Relaxed point defects in Nb3Si (Pm-3n)

Each is one defect in a periodic cell, named by the atoms that it adds and removes. Nearby atoms may have rearranged, and its site needn't be the most stable one. Unless it was free, the lattice is the bulk crystal's, which may come from another functional.

One interstitial Br atom (BrNb48Si16), relaxed in r2SCAN with the lattice free:
65
Lattice="10.2572 -0.0195 -0.034 -0.0197 10.2525 0.0052 -0.0339 0.005 10.3332" pbc="T T T"
Nb 7.642 1.287 0.007
Nb 7.636 3.821 0.047
Si 5.102 5.097 -0.008
Nb 2.58 6.412 0.02
Nb 7.683 6.393 -0.019
Nb 7.706 8.925 -0.012
Si 0.029 5.196 0.05
Si 10.051 10.164 0.089
Br 2.859 1.301 0.875
Nb 5.16 2.561 1.306
Nb 10.228 2.567 1.301
Nb 0.001 7.687 1.309
Nb 5.115 7.694 1.284
Si 2.554 7.691 2.543
Nb 1.276 0.008 2.643
Nb 8.962 -0.015 2.568
Si 7.683 2.546 2.578
Nb 3.835 5.121 2.563
Nb 6.385 5.118 2.573
Nb 8.979 5.1 2.563
Nb 1.274 5.162 2.588
Si 7.689 7.668 2.57
Nb 6.394 10.231 2.576
Nb 3.893 10.164 2.728
Si 2.477 2.81 2.986
Nb 5.103 2.574 3.86
Nb 10.218 2.581 3.879
Nb 0.01 7.716 3.863
Nb 5.135 7.665 3.857
Si 10.181 0.046 4.99
Nb 7.688 1.27 5.134
Nb 7.698 3.83 5.142
Nb 2.631 8.958 5.061
Si 5.154 0 5.17
Nb 2.547 1.262 5.201
Nb 2.569 3.956 5.231
Si -0.012 5.114 5.177
Si 5.135 5.133 5.16
Nb 2.533 6.441 5.174
Nb 7.684 6.399 5.162
Nb 7.676 8.948 5.172
Nb 5.18 2.564 6.421
Nb 10.161 7.572 6.432
Nb 0.059 2.514 6.543
Nb 5.141 7.688 6.462
Nb 1.19 9.743 7.302
Si 2.805 2.844 7.51
Si 7.592 2.522 7.682
Nb 8.956 5.131 7.719
Nb 3.824 10.201 7.702
Nb 6.4 10.209 7.7
Nb 9.024 0.054 7.777
Nb 1.249 5.114 7.831
Nb 6.391 5.086 7.779
Nb 3.856 5.194 7.77
Si 2.633 7.567 7.834
Si 7.664 7.667 7.752
Nb 1.638 1.254 8.993
Nb 5.054 2.478 9.003
Nb 5.12 7.655 9.032
Nb 9.868 2.782 9.09
Nb 0.015 7.684 9.07
Nb 2.518 3.767 10.205
Si 5.277 10.099 10.224
Nb 2.497 9.075 10.277
